Relaxed structures: K2ScBO4

In K2ScBO4, every Sc atom was replaced by Ga or In. Each began in the structure of K2ScBO4, and the atoms and the lattice relaxed within its symmetry.

K2ScBO4 (F-43m), unstable to distortion according to a learned potential, relaxed in MS2 (VASP):
{"group": "F-43m", "cell": {"a": 7.878}, "sites": [["B", "4a", 0, 0, 0], ["K", "4b", 0, 0, 0.5], ["K", "4c", 0.25, 0.25, 0.25], ["O", "16e", 0.108, 0.108, 0.892], ["Sc", "4d", 0.25, 0.25, 0.75]]}

K2GaBO4 (F-43m), unstable to distortion according to a learned potential, relaxed in MS2 (VASP):
{"group": "F-43m", "cell": {"a": 7.54}, "sites": [["B", "4a", 0, 0, 0], ["Ga", "4d", 0.25, 0.25, 0.75], ["K", "4b", 0, 0, 0.5], ["K", "4c", 0.25, 0.25, 0.25], ["O", "16e", 0.1128, 0.1128, 0.8872]]}

K2InBO4 (F-43m), unstable to distortion according to a learned potential, relaxed in MS2 (VASP):
{"group": "F-43m", "cell": {"a": 7.996}, "sites": [["B", "4a", 0, 0, 0], ["In", "4d", 0.25, 0.25, 0.75], ["K", "4b", 0, 0, 0.5], ["K", "4c", 0.25, 0.25, 0.25], ["O", "16e", 0.1062, 0.1062, 0.8938]]}
